Relaxed structures from a DFT study of vanadium on Zr's site in free-standing monolayer 1T-ZrS2

They can include metastable forms and reference structures, such as a clean host or a free molecule. Learned potentials proposed many of the starting structures, and made any amorphous part.

A slab (S72VZr35, charge +2, net moment 1 μB), relaxed in r2SCAN+rVV10:
108
Lattice="22.0701 0 0 -11.035 19.1132 0 0 0 19" pbc="T T F"
S 3.725 4.233 7.849
S -0.137 4.279 7.907
S 1.863 7.454 7.925
S 1.775 0.815 7.971
S 5.552 1.031 8
S 7.36 4.221 8.047
S 5.527 7.417 8.01
S -1.909 7.458 7.973
S -3.71 10.629 8.009
S 0.012 10.649 7.969
S 3.712 10.643 8.008
S -5.527 13.79 8.039
S -1.82 13.827 8.016
S 1.879 13.841 8.044
S -7.366 16.891 8.032
S -3.654 16.986 8.04
S 9.225 1.053 8.088
S 12.934 1.066 8.146
S 11.046 4.233 8.116
S 18.271 4.278 8.051
S 9.201 7.417 8.079
S 12.862 7.419 8.118
S 16.488 7.444 8.058
S 7.376 10.622 8.062
S 11.034 10.607 8.098
S 14.682 10.612 8.06
S 9.216 13.844 8.142
S 12.859 13.791 8.071
S 5.568 13.853 8.089
S 0.042 17.008 8.081
S 3.749 17.03 8.136
S 11.031 16.97 8.083
S 14.717 4.231 8.168
S 16.717 1.024 8.299
S 7.445 17.124 8.282
S 20.661 1.102 8.633
Zr 1.88 3.17 9.056
Zr 0.028 6.427 9.299
Zr -7.353 19.083 9.348
Zr 5.52 3.147 9.449
Zr 3.672 6.368 9.409
Zr -1.823 9.596 9.391
Zr 1.846 9.58 9.398
Zr -3.654 12.755 9.439
Zr 0.019 12.76 9.442
Zr 9.191 3.173 9.524
Zr -2.019 3.503 9.481
Zr 7.341 6.349 9.484
Zr 11.011 6.364 9.55
Zr -3.757 6.509 9.48
Zr 5.52 9.545 9.464
Zr 9.188 9.53 9.523
Zr -5.535 9.592 9.489
Zr -7.328 12.696 9.496
Zr 3.69 12.741 9.478
Zr 7.371 12.711 9.521
Zr -5.467 15.925 9.467
Zr -1.808 15.927 9.489
Zr 1.864 15.933 9.526
V 11.286 18.65 9.464
Zr -3.674 19.091 9.5
Zr 0.003 19.108 9.545
Zr 14.716 0.009 9.593
Zr 12.852 3.193 9.591
Zr 14.674 6.379 9.584
Zr 12.853 9.544 9.554
Zr 11.025 12.707 9.554
Zr -9.095 15.79 9.555
Zr 5.538 15.912 9.555
Zr 16.493 3.193 9.671
Zr 9.188 15.883 9.71
Zr 7.349 19.076 9.934
S -0.258 1.768 10.324
S 3.507 2.133 10.733
S 1.782 5.154 10.688
S 0.01 8.481 10.81
S 7.294 2.113 10.926
S 5.447 5.272 10.867
S -1.807 5.43 10.913
S 3.642 8.447 10.853
S 7.322 8.469 10.927
S -3.652 8.551 10.912
S -5.49 11.696 10.929
S -1.818 11.676 10.87
S 1.845 11.66 10.88
S 5.509 11.652 10.924
S 0.016 14.848 10.926
S -3.657 14.852 10.911
S -9.187 18.048 10.925
S -5.545 18.046 10.889
S 11.006 2.114 10.993
S 9.152 5.297 10.958
S 12.852 5.319 11.016
S 16.574 5.385 10.995
S 11.015 8.489 10.984
S 14.729 8.526 10.972
S 9.189 11.656 10.975
S 12.901 11.677 10.967
S 3.699 14.849 10.961
S 7.353 14.825 11.036
S 11.113 14.821 11.01
S -7.305 14.851 10.973
S -1.841 18.035 10.95
S 1.856 18.038 10.995
S 9.467 18.005 11.017
S 14.694 2.124 11.063
S 18.44 2.267 11.066
S 5.513 18.011 11.151

A slab (S72VZr35, charge +2, net moment 1 μB), relaxed in r2SCAN+rVV10:
108
Lattice="22.0701 0 0 -11.035 19.1132 0 0 0 19" pbc="T T F"
S 5.513 1.066 7.988
S 3.667 4.219 7.991
S -0.044 4.259 8.003
S -1.869 7.428 8.025
S 1.841 7.434 8.005
S 5.528 7.429 8.047
S -3.698 10.609 8.027
S 0.006 10.623 8.009
S 3.701 10.626 8.039
S -5.54 13.785 8.025
S -1.831 13.811 8.008
S 1.863 13.822 8.033
S -7.397 16.944 8.014
S -3.672 17.004 8.015
S 0.022 17.008 8.045
S 1.649 0.883 8.114
S 9.194 1.068 8.065
S 12.907 1.067 8.101
S 16.615 1.056 8.132
S 7.35 4.24 8.068
S 11.034 4.247 8.102
S 14.712 4.244 8.116
S 18.357 4.24 8.06
S 9.199 7.432 8.097
S 12.864 7.431 8.113
S 16.528 7.426 8.072
S 7.379 10.627 8.081
S 11.032 10.624 8.119
S 14.687 10.611 8.073
S 5.557 13.834 8.076
S 12.844 13.791 8.064
S 9.23 13.856 8.133
S 3.72 17.023 8.087
S 11.05 17.077 8.104
S 7.437 17.023 8.153
S 20.442 0.997 8.325
Zr 3.734 0.013 9.341
Zr 1.818 3.197 9.388
Zr 0.001 6.394 9.425
Zr 3.672 6.371 9.436
Zr -1.829 9.571 9.445
Zr -3.66 12.743 9.439
Zr -5.482 15.924 9.42
Zr 11.045 0.004 9.502
Zr 5.507 3.197 9.487
Zr 9.19 3.184 9.525
Zr 12.865 3.188 9.547
Zr -1.901 3.292 9.493
Zr -3.701 6.413 9.499
Zr 7.354 6.365 9.513
Zr 5.511 9.549 9.498
Zr 9.194 9.538 9.549
Zr -5.515 9.553 9.497
Zr 1.842 9.566 9.453
Zr -7.325 12.691 9.501
Zr 0.013 12.744 9.45
Zr 3.684 12.747 9.476
Zr 7.352 12.716 9.511
Zr -9.123 15.8 9.5
Zr -1.822 15.92 9.452
Zr 1.846 15.927 9.488
Zr 5.514 15.944 9.515
V 11.24 18.746 9.514
Zr -3.653 19.105 9.494
Zr 14.716 0.005 9.568
Zr 18.39 0.029 9.601
Zr 16.531 3.199 9.576
Zr 11.027 6.362 9.551
Zr 14.696 6.371 9.553
Zr 12.865 9.541 9.56
Zr 11.023 12.709 9.584
Zr 9.159 15.884 9.654
S -0.051 1.905 10.665
S 3.608 2.071 10.847
S 7.311 2.105 10.926
S 1.811 5.245 10.865
S -1.815 5.33 10.934
S 5.468 5.289 10.915
S -3.66 8.513 10.925
S 0.003 8.493 10.884
S 3.657 8.468 10.9
S -5.497 11.698 10.926
S -1.833 11.687 10.886
S 1.84 11.681 10.899
S 5.513 11.684 10.937
S -7.332 14.887 10.937
S -3.682 14.871 10.881
S -0.001 14.863 10.903
S 3.688 14.868 10.933
S -1.858 18.037 10.92
S -9.277 18.082 10.904
S -5.582 18.05 10.868
S 9.44 18.126 10.893
S 11.017 2.109 10.962
S 14.712 2.124 10.996
S 18.407 2.167 10.991
S 9.168 5.298 10.968
S 12.867 5.306 10.991
S 16.571 5.333 10.973
S 7.33 8.484 10.956
S 11.026 8.491 10.992
S 14.732 8.507 10.97
S 9.18 11.681 10.987
S 12.902 11.688 10.977
S 7.358 14.874 11.012
S 11.093 14.877 10.988
S 1.837 18.041 10.955
S 5.551 18.049 11.007

A slab (S72VZr35, charge +2, net moment 1 μB), relaxed in r2SCAN+rVV10:
108
Lattice="22.0701 0 0 -11.035 19.1132 0 0 0 19" pbc="T T F"
S 1.823 7.4 7.947
S 5.547 7.407 7.936
S -0.034 10.619 7.949
S 3.69 10.611 7.905
S 7.394 10.605 7.938
S 1.821 13.832 7.949
S 5.537 13.833 7.949
S 1.527 0.307 8.042
S 7.336 4.205 8.042
S -1.887 7.405 8.014
S 9.215 7.421 8.019
S -3.701 10.618 8.041
S 11.06 10.656 8.044
S -1.867 13.819 8.03
S -0.012 17.008 8.041
S 3.678 17.042 8.015
S 11.531 17.637 8.042
S 5.412 0.988 8.142
S 9.181 1.048 8.067
S 12.893 1.062 8.091
S 16.6 1.056 8.126
S 0.053 4.163 8.127
S 3.588 4.166 8.078
S 11.042 4.229 8.065
S 14.742 4.23 8.109
S 18.419 4.208 8.125
S 12.893 7.434 8.066
S 16.56 7.415 8.091
S 14.717 10.636 8.068
S -5.515 13.826 8.109
S 9.22 13.921 8.08
S 12.884 13.929 8.144
S -3.697 16.974 8.108
S 7.456 16.983 8.129
S -7.289 16.949 8.228
S 20.337 1 8.26
Zr 3.732 6.425 9.348
Zr 1.833 9.566 9.33
Zr 3.666 12.741 9.332
Zr 7.336 12.667 9.35
Zr -0.057 6.429 9.393
Zr -1.849 9.576 9.44
Zr 5.518 9.555 9.365
Zr 0.006 12.738 9.397
Zr 1.816 15.924 9.44
Zr 5.437 15.947 9.395
Zr 11.05 0 9.513
Zr 5.514 3.163 9.494
Zr 9.194 3.181 9.501
Zr 12.871 3.186 9.526
Zr 7.378 6.356 9.454
Zr 11.044 6.365 9.478
Zr 14.71 6.372 9.527
Zr -5.511 9.542 9.514
Zr 9.219 9.545 9.455
Zr 12.876 9.559 9.502
Zr -7.338 12.716 9.505
Zr -3.664 12.732 9.502
Zr 11.052 12.755 9.497
Zr -1.824 15.919 9.502
Zr -3.648 19.108 9.503
Zr 14.72 0.014 9.556
Zr 18.409 0.019 9.566
Zr 16.551 3.185 9.571
Zr 20.222 3.16 9.566
Zr 18.382 6.357 9.555
Zr -5.46 15.893 9.621
Zr 1.843 3.434 9.727
Zr 8.981 15.799 9.729
Zr -9.084 15.935 9.734
Zr -7.309 19.011 9.734
V 21.989 0.046 9.829
S 0.037 8.504 10.836
S 3.678 8.505 10.797
S 7.329 8.509 10.843
S 1.867 11.663 10.797
S 5.507 11.673 10.798
S 3.688 14.827 10.838
S 3.627 2.118 10.95
S 7.337 2.126 10.939
S 11.022 2.121 10.949
S -1.791 5.332 10.945
S 5.49 5.336 10.862
S 9.179 5.317 10.915
S -3.649 8.512 10.933
S 11.019 8.503 10.915
S 14.709 8.506 10.95
S -5.511 11.679 10.948
S -1.789 11.661 10.89
S 9.158 11.689 10.864
S 12.862 11.694 10.941
S 0.041 14.83 10.89
S -1.836 18.045 10.948
S 1.838 18.015 10.933
S 5.521 17.998 10.946
S 0.091 2.033 10.953
S 14.711 2.116 10.988
S 18.412 2.111 11.029
S 12.859 5.316 10.951
S 16.557 5.313 10.988
S 1.855 5.453 10.978
S -3.597 14.817 10.991
S 7.239 14.778 10.98
S 11.014 14.912 10.951
S 9.32 18.018 10.953
S -7.308 14.832 11.066
S -5.465 18.025 11.065
S -9.28 18.099 11.095

A slab (S72VZr35, charge +2, net moment 3 μB), relaxed in r2SCAN+rVV10:
108
Lattice="22.0701 0 0 -11.035 19.1132 0 0 0 19" pbc="T T F"
S 5.501 1.053 8.022
S -0.017 4.23 8.049
S 3.663 4.232 8.027
S 7.358 4.242 8.038
S 5.514 7.433 8.05
S -7.371 16.979 8.036
S 1.717 0.99 8.071
S 16.595 1.04 8.089
S 20.353 0.97 8.128
S 9.198 1.053 8.052
S 12.893 1.052 8.072
S 11.046 4.242 8.057
S 14.729 4.238 8.067
S 18.423 4.212 8.07
S -1.834 7.419 8.068
S 1.831 7.425 8.056
S 9.202 7.435 8.053
S 12.884 7.433 8.062
S 16.566 7.423 8.067
S -3.676 10.615 8.066
S 0.001 10.615 8.067
S 3.68 10.623 8.067
S 7.36 10.633 8.067
S 11.039 10.628 8.06
S 14.716 10.627 8.064
S -5.522 13.808 8.064
S -1.838 13.802 8.066
S 1.847 13.806 8.077
S 5.528 13.818 8.085
S 9.199 13.84 8.079
S 12.863 13.834 8.055
S -3.684 16.981 8.056
S 0.009 16.984 8.07
S 3.699 16.987 8.088
S 7.38 17.003 8.098
S 11.016 17.127 8.111
Zr 3.634 0.005 9.432
Zr 1.822 3.14 9.449
Zr -1.807 3.136 9.514
Zr 5.507 3.176 9.462
Zr 9.195 3.18 9.485
Zr 12.882 3.18 9.504
Zr 16.571 3.171 9.503
Zr -3.666 6.352 9.507
Zr 0.006 6.35 9.51
Zr 3.672 6.356 9.482
Zr 7.355 6.367 9.482
Zr 11.039 6.369 9.496
Zr 14.723 6.365 9.504
Zr -1.837 9.548 9.506
Zr 1.842 9.549 9.502
Zr -5.514 9.553 9.504
Zr 5.521 9.554 9.499
Zr 9.198 9.559 9.497
Zr 12.877 9.561 9.501
Zr -3.682 12.744 9.504
Zr 0.002 12.739 9.51
Zr 3.686 12.742 9.517
Zr -7.362 12.755 9.502
Zr 7.368 12.754 9.518
Zr 11.034 12.757 9.495
Zr -5.531 15.938 9.506
Zr -1.841 15.928 9.503
Zr 1.846 15.928 9.52
Zr 5.535 15.932 9.541
Zr 9.223 15.969 9.543
Zr 12.847 15.966 9.481
V -11.03 19.11 9.514
Zr -3.691 19.109 9.483
Zr 0.003 19.111 9.503
Zr 3.698 19.111 9.523
Zr 7.409 19.106 9.559
S 0.026 1.983 10.891
S 3.66 2.104 10.9
S 7.34 2.122 10.916
S 11.031 2.124 10.937
S -1.821 5.272 10.948
S 1.843 5.265 10.92
S 5.513 5.29 10.915
S 9.192 5.304 10.927
S 12.877 5.307 10.941
S 16.563 5.3 10.945
S -3.675 8.481 10.944
S 0.004 8.48 10.943
S 3.681 8.476 10.932
S 7.36 8.485 10.933
S 11.037 8.494 10.938
S 14.716 8.493 10.942
S -5.526 11.686 10.942
S -1.842 11.676 10.945
S 1.841 11.671 10.948
S 5.526 11.675 10.95
S 9.208 11.683 10.945
S 12.873 11.69 10.939
S -7.385 14.897 10.935
S -3.688 14.871 10.942
S -0.004 14.865 10.95
S -9.309 18.138 10.874
S -5.558 18.072 10.914
S -1.854 18.057 10.934
S 9.32 18.114 10.929
S 14.725 2.126 10.951
S 18.415 2.126 10.965
S 3.684 14.864 10.964
S 7.38 14.876 10.971
S 11.057 14.88 10.951
S 1.843 18.055 10.954
S 5.542 18.056 10.978

A slab (S72VZr35, net moment 1 μB), relaxed in r2SCAN+rVV10:
108
Lattice="22.0701 0 0 -11.035 19.1132 0 0 0 19" pbc="T T F"
S 5.494 1.054 8.046
S 3.66 4.232 8.046
S 1.728 0.998 8.081
S 16.589 1.047 8.067
S 20.35 0.989 8.115
S 9.189 1.057 8.06
S 12.884 1.057 8.062
S -0.005 4.231 8.05
S 7.352 4.245 8.052
S 11.037 4.246 8.057
S 14.723 4.242 8.058
S 18.415 4.224 8.058
S -1.835 7.423 8.066
S 1.834 7.424 8.064
S 5.509 7.43 8.061
S 9.195 7.437 8.058
S 12.878 7.436 8.06
S 16.562 7.428 8.063
S -3.678 10.619 8.066
S -0.001 10.616 8.067
S 3.677 10.62 8.066
S 7.357 10.631 8.064
S 11.035 10.63 8.06
S 14.713 10.63 8.063
S -5.524 13.813 8.067
S -1.842 13.805 8.067
S 1.841 13.805 8.069
S 5.523 13.816 8.072
S 9.201 13.844 8.07
S 12.864 13.838 8.061
S -7.374 16.992 8.053
S -3.689 16.989 8.064
S 0.001 16.988 8.065
S 3.691 16.988 8.07
S 7.375 16.998 8.073
S 11.031 17.132 8.121
V 0.002 -0.001 9.499
Zr 3.628 0.008 9.473
Zr 7.339 0 9.498
Zr 11.035 0 9.5
Zr 14.731 0.001 9.501
Zr -1.814 3.14 9.496
Zr 1.821 3.136 9.471
Zr 5.504 3.178 9.48
Zr 9.192 3.183 9.492
Zr 12.88 3.183 9.495
Zr 16.57 3.174 9.491
Zr 0.002 6.349 9.508
Zr -3.668 6.354 9.501
Zr 3.668 6.355 9.499
Zr 7.352 6.369 9.492
Zr 11.036 6.371 9.494
Zr 14.719 6.368 9.497
Zr -1.839 9.55 9.505
Zr 1.838 9.55 9.505
Zr -5.517 9.556 9.502
Zr 5.517 9.556 9.501
Zr 9.197 9.563 9.497
Zr 12.874 9.564 9.498
Zr -3.684 12.746 9.505
Zr 0 12.741 9.507
Zr 3.683 12.744 9.508
Zr -7.365 12.756 9.501
Zr 7.365 12.756 9.502
Zr 11.033 12.763 9.493
Zr -5.534 15.94 9.509
Zr -1.845 15.93 9.504
Zr 1.842 15.931 9.508
Zr 5.529 15.936 9.519
Zr -9.219 15.97 9.503
Zr 9.212 15.975 9.529
Zr 7.408 19.105 9.523
S 0.003 1.98 10.879
S 3.66 2.114 10.925
S 7.344 2.125 10.928
S 11.034 2.126 10.934
S 14.724 2.124 10.935
S 18.41 2.12 10.946
S -1.83 5.274 10.939
S 1.834 5.268 10.931
S 5.512 5.297 10.929
S 9.193 5.308 10.931
S 12.876 5.308 10.934
S 16.559 5.299 10.935
S -3.679 8.484 10.939
S 0 8.482 10.942
S 3.679 8.483 10.938
S 7.358 8.493 10.935
S 11.035 8.497 10.935
S 14.713 8.494 10.936
S -5.527 11.686 10.94
S -1.843 11.678 10.943
S 1.84 11.677 10.944
S 5.526 11.683 10.941
S 9.201 11.689 10.937
S 12.87 11.691 10.936
S -7.381 14.892 10.942
S -3.688 14.872 10.942
S -0.002 14.869 10.943
S 3.684 14.869 10.948
S 11.04 14.882 10.949
S -9.316 18.127 10.882
S -5.554 18.067 10.931
S -1.849 18.057 10.937
S 1.846 18.057 10.939
S 9.307 18.117 10.916
S 7.375 14.883 10.954
S 5.541 18.06 10.952

A slab (S72VZr35, net moment 3 μB), relaxed in r2SCAN+rVV10:
108
Lattice="22.0701 0 0 -11.035 19.1132 0 0 0 19" pbc="T T F"
S 7.353 4.245 8.034
S 11.035 4.242 8.036
S 14.718 4.244 8.036
S 9.192 7.435 8.036
S 12.879 7.435 8.036
S 11.035 10.623 8.036
S 1.771 1.022 8.078
S 5.501 1.047 8.051
S 9.192 1.049 8.054
S 12.879 1.049 8.055
S 16.569 1.046 8.054
S 20.299 1.022 8.083
S -0.001 4.246 8.064
S 3.657 4.241 8.05
S 18.413 4.24 8.053
S -1.827 7.432 8.078
S 1.827 7.432 8.077
S 5.505 7.435 8.054
S 16.565 7.435 8.054
S -3.67 10.623 8.076
S 0 10.619 8.086
S 3.67 10.624 8.076
S 7.348 10.629 8.055
S 14.722 10.628 8.054
S -5.513 13.814 8.078
S -1.838 13.803 8.086
S 1.838 13.804 8.087
S 5.513 13.816 8.079
S 9.191 13.826 8.054
S 12.879 13.826 8.053
S -7.358 16.989 8.065
S -3.686 16.979 8.077
S 0 16.979 8.076
S 3.686 16.979 8.079
S 7.359 16.99 8.068
S 11.035 17.069 8.084
V 0 0 9.501
Zr 3.593 0 9.497
Zr 7.326 0 9.499
Zr 11.035 0 9.5
Zr 14.743 0 9.502
Zr 18.474 0 9.504
Zr -1.798 3.114 9.5
Zr 1.798 3.114 9.497
Zr 5.494 3.171 9.461
Zr 9.188 3.179 9.475
Zr 12.882 3.18 9.476
Zr 16.576 3.172 9.463
Zr -3.663 6.345 9.5
Zr 0 6.343 9.536
Zr 3.664 6.346 9.499
Zr 7.348 6.367 9.475
Zr 11.035 6.371 9.469
Zr 14.722 6.367 9.476
Zr -1.84 9.547 9.524
Zr 1.84 9.547 9.524
Zr -5.517 9.556 9.5
Zr 5.518 9.557 9.5
Zr 9.195 9.566 9.475
Zr 12.875 9.567 9.476
Zr -3.687 12.746 9.524
Zr 0 12.742 9.53
Zr 3.687 12.745 9.524
Zr -7.371 12.767 9.501
Zr 7.372 12.767 9.501
Zr 11.034 12.77 9.463
Zr -5.542 15.942 9.537
Zr -1.848 15.933 9.524
Zr 1.846 15.933 9.525
Zr 5.539 15.94 9.539
Zr -9.238 15.997 9.501
Zr 9.235 16.001 9.504
S 0.001 2.044 10.917
S 3.676 2.123 10.933
S 7.349 2.133 10.921
S 11.035 2.133 10.924
S 14.72 2.134 10.923
S 18.393 2.124 10.936
S -1.843 5.288 10.948
S 1.844 5.287 10.946
S 5.522 5.297 10.921
S 9.196 5.309 10.913
S 12.873 5.309 10.913
S 16.548 5.298 10.923
S -3.687 8.485 10.946
S 3.687 8.484 10.945
S 7.365 8.489 10.924
S 11.035 8.493 10.913
S 14.705 8.489 10.924
S -5.53 11.677 10.946
S 5.53 11.677 10.946
S 9.208 11.681 10.923
S 12.862 11.681 10.922
S -7.377 14.872 10.948
S 7.377 14.872 10.95
S 11.036 14.866 10.936
S -9.264 18.091 10.919
S -5.535 18.066 10.946
S -1.844 18.063 10.945
S 1.842 18.063 10.946
S 5.533 18.066 10.95
S 9.264 18.09 10.923
S 0 8.49 10.964
S -1.843 11.678 10.964
S 1.843 11.677 10.964
S -3.682 14.868 10.964
S 0 14.87 10.964
S 3.682 14.868 10.966

A slab (S72VZr35, charge +1), relaxed in r2SCAN+rVV10:
108
Lattice="22.0701 0 0 -11.035 19.1132 0 0 0 19" pbc="T T F"
S 5.53 1.084 8.031
S 16.535 1.084 8.028
S 0.004 4.248 8.003
S 3.703 4.244 8.031
S 18.363 4.25 8.027
S 9.212 13.786 8.04
S 12.86 13.783 8.039
S -7.358 16.987 8.015
S 7.359 16.984 8.009
S 1.667 0.954 8.11
S 20.392 0.966 8.094
S 9.188 1.067 8.1
S 12.878 1.067 8.099
S 7.36 4.248 8.103
S 11.034 4.253 8.118
S 14.708 4.25 8.102
S -1.842 7.428 8.08
S 1.84 7.427 8.079
S 5.519 7.426 8.097
S 9.2 7.432 8.118
S 12.869 7.432 8.12
S 16.549 7.427 8.099
S -3.682 10.618 8.093
S -0.001 10.62 8.09
S 3.681 10.618 8.09
S 7.366 10.623 8.101
S 11.035 10.617 8.109
S 14.704 10.623 8.104
S -5.525 13.805 8.087
S -1.839 13.804 8.092
S 1.839 13.804 8.091
S 5.525 13.807 8.084
S -3.683 16.994 8.085
S 0 16.993 8.093
S 3.683 16.994 8.083
S 11.04 17.193 8.118
Zr 18.398 0.045 9.343
Zr 20.196 3.156 9.342
Zr 3.686 0.044 9.354
Zr 1.869 3.16 9.356
Zr 9.231 15.912 9.366
Zr 12.84 15.901 9.362
Zr 11.038 0.001 9.524
Zr 5.527 3.195 9.539
Zr 12.872 3.184 9.55
Zr 16.541 3.193 9.534
Zr -0.002 6.347 9.515
Zr -3.663 6.376 9.529
Zr 3.663 6.377 9.524
Zr 7.357 6.374 9.548
Zr 14.714 6.374 9.55
Zr -5.517 9.554 9.525
Zr -1.835 9.554 9.523
Zr 1.834 9.553 9.521
Zr 5.516 9.556 9.522
Zr -7.341 12.747 9.538
Zr -3.678 12.747 9.526
Zr 0 12.741 9.541
Zr 3.678 12.748 9.523
Zr 11.032 12.729 9.549
Zr 7.342 12.751 9.532
Zr -5.535 15.939 9.52
Zr -1.843 15.924 9.525
Zr 1.843 15.925 9.525
Zr 5.535 15.941 9.52
Zr -3.673 19.098 9.533
Zr 3.681 19.098 9.532
Zr 9.198 3.186 9.551
Zr 11.036 6.371 9.571
Zr 9.194 9.555 9.552
Zr 12.876 9.555 9.554
V -11.014 19.097 9.788
S -0.003 1.974 10.836
S 9.325 18.132 10.842
S 3.63 2.093 10.883
S 18.444 2.094 10.876
S -1.827 5.22 10.904
S 1.825 5.221 10.907
S -7.424 14.921 10.917
S 7.425 14.922 10.915
S 11.037 14.924 10.893
S -9.322 18.126 10.859
S -5.6 18.084 10.912
S 5.6 18.086 10.907
S 7.334 2.113 10.97
S 11.035 2.115 10.982
S 14.737 2.114 10.969
S 5.494 5.296 10.968
S 9.185 5.305 10.995
S 12.882 5.304 10.995
S 16.573 5.294 10.968
S -3.673 8.481 10.966
S 0.001 8.468 10.953
S 3.672 8.48 10.963
S 7.347 8.499 10.982
S 11.034 8.504 10.997
S 14.722 8.498 10.984
S -5.525 11.691 10.97
S -1.844 11.676 10.967
S 1.846 11.676 10.965
S 5.526 11.691 10.966
S 9.195 11.705 10.975
S 12.873 11.704 10.976
S -3.7 14.879 10.958
S 0 14.872 10.967
S 3.701 14.879 10.957
S -1.854 18.053 10.968
S 1.852 18.054 10.967

A slab (S72VZr35, charge +1, net moment 2 μB), relaxed in r2SCAN+rVV10:
108
Lattice="22.0701 0 0 -11.035 19.1132 0 0 0 19" pbc="T T F"
S 5.493 1.051 8.047
S -0.006 4.23 8.044
S 3.661 4.229 8.042
S 1.725 0.992 8.078
S 16.586 1.046 8.067
S 20.35 0.986 8.111
S 9.189 1.055 8.061
S 12.884 1.055 8.064
S 7.351 4.244 8.053
S 11.037 4.245 8.059
S 14.722 4.241 8.06
S 18.411 4.222 8.055
S -1.837 7.423 8.063
S 1.834 7.424 8.062
S 5.51 7.43 8.061
S 9.195 7.436 8.061
S 12.876 7.435 8.062
S 16.56 7.427 8.063
S -3.68 10.618 8.067
S -0.001 10.616 8.067
S 3.678 10.62 8.068
S 7.357 10.63 8.067
S 11.034 10.63 8.064
S 14.712 10.629 8.066
S -5.526 13.811 8.068
S -1.842 13.804 8.069
S 1.842 13.804 8.072
S 5.524 13.815 8.075
S 9.201 13.843 8.074
S 12.864 13.837 8.066
S -7.377 16.99 8.054
S -3.69 16.987 8.065
S 0.001 16.986 8.067
S 3.691 16.986 8.073
S 7.376 16.995 8.073
S 11.032 17.132 8.122
V -0.002 0 9.502
Zr 3.626 0.006 9.474
Zr 11.034 -0.002 9.502
Zr 14.73 -0.001 9.503
Zr 1.823 3.136 9.461
Zr 20.251 3.141 9.486
Zr 5.505 3.176 9.479
Zr 9.191 3.181 9.494
Zr 12.879 3.181 9.498
Zr 16.567 3.172 9.493
Zr 0.001 6.348 9.503
Zr -3.67 6.355 9.499
Zr 3.668 6.355 9.497
Zr 7.351 6.368 9.495
Zr 11.034 6.37 9.499
Zr 14.718 6.366 9.499
Zr -1.839 9.548 9.505
Zr 1.837 9.549 9.504
Zr -5.518 9.555 9.503
Zr 5.517 9.555 9.503
Zr 9.196 9.562 9.502
Zr 12.873 9.562 9.501
Zr -3.684 12.744 9.507
Zr -0.001 12.741 9.509
Zr 3.682 12.742 9.512
Zr -7.366 12.756 9.504
Zr 7.365 12.755 9.508
Zr 11.033 12.761 9.499
Zr -5.534 15.938 9.51
Zr -1.845 15.929 9.507
Zr 1.842 15.929 9.511
Zr 5.529 15.934 9.523
Zr -9.219 15.97 9.509
Zr 9.213 15.974 9.531
Zr -3.697 19.111 9.499
Zr 7.407 19.105 9.518
S 0.002 1.977 10.874
S 3.656 2.113 10.923
S 7.341 2.123 10.93
S 11.033 2.124 10.937
S 14.724 2.122 10.938
S 18.412 2.117 10.944
S -1.83 5.269 10.935
S 1.831 5.263 10.926
S 5.509 5.294 10.929
S 9.192 5.305 10.935
S 12.876 5.306 10.938
S 16.559 5.297 10.935
S -3.679 8.48 10.94
S -0.001 8.479 10.941
S 3.676 8.479 10.939
S 7.356 8.491 10.939
S 11.034 8.495 10.94
S 14.712 8.492 10.939
S -5.528 11.684 10.943
S -1.844 11.676 10.944
S 1.839 11.675 10.946
S 5.525 11.682 10.945
S 9.2 11.688 10.943
S 12.869 11.689 10.941
S -7.38 14.89 10.946
S -3.69 14.871 10.944
S -0.003 14.867 10.946
S -9.316 18.124 10.886
S -5.556 18.066 10.933
S -1.851 18.056 10.939
S 1.845 18.056 10.943
S 9.308 18.118 10.917
S 3.684 14.868 10.952
S 7.375 14.883 10.958
S 11.038 14.882 10.953
S 5.543 18.06 10.953
